Relaxed surfaces of MgB (R-3m)

Miller indices refer to the conventional cell with roughly a = 3.1 Å, c = 18.0 Å. A slab's termination, or an adsorbate's site, needn't be the most stable one. Unless it was free, the lattice is the bulk crystal's, which may come from another functional.

A (0001) slab with Mg2 beyond the crystal's formula (4 B and 6 Mg atoms), relaxed in r2SCAN:
10
Lattice="3.1222 0 0 -1.5611 2.7039 0 0 0 28.9369" pbc="T T F"
Mg 0 0 7.134
Mg 0 1.803 9.813
B 0 0 11.469
B 1.561 0.901 11.484
Mg 0 1.803 13.14
Mg 1.561 0.901 15.796
B 0 0 17.468
B 0 1.803 17.453
Mg 1.561 0.901 19.124
Mg 0 0 21.803

A (0001) slab (4 B and 4 Mg atoms), relaxed in r2SCAN:
8
Lattice="3.1222 0 0 -1.5611 2.7039 0 0 0 23.619" pbc="T T F"
Mg 0 0 7.149
B 1.561 0.901 8.81
B 0 1.803 8.808
Mg 0 0 10.478
Mg 0 1.803 13.141
B 0 0 14.811
B 1.561 0.901 14.809
Mg 0 1.803 16.47

A (0001) slab with Mg6 beyond the crystal's formula (4 B and 10 Mg atoms), relaxed in r2SCAN:
14
Lattice="3.1222 0 0 0 5.4079 0 0 0 29.5979" pbc="T T F"
Mg 1.561 0.082 7.957
Mg 1.561 2.69 10.314
Mg 0 5.388 10.587
Mg 0 1.814 13.128
Mg 1.561 4.495 13.158
B 1.561 0.905 14.813
B 1.561 2.7 14.78
B 0 3.609 14.818
B 0 5.404 14.785
Mg 0 1.814 16.44
Mg 1.561 4.496 16.47
Mg 1.561 0.921 19.011
Mg 0 3.619 19.284
Mg 0 0.819 21.641
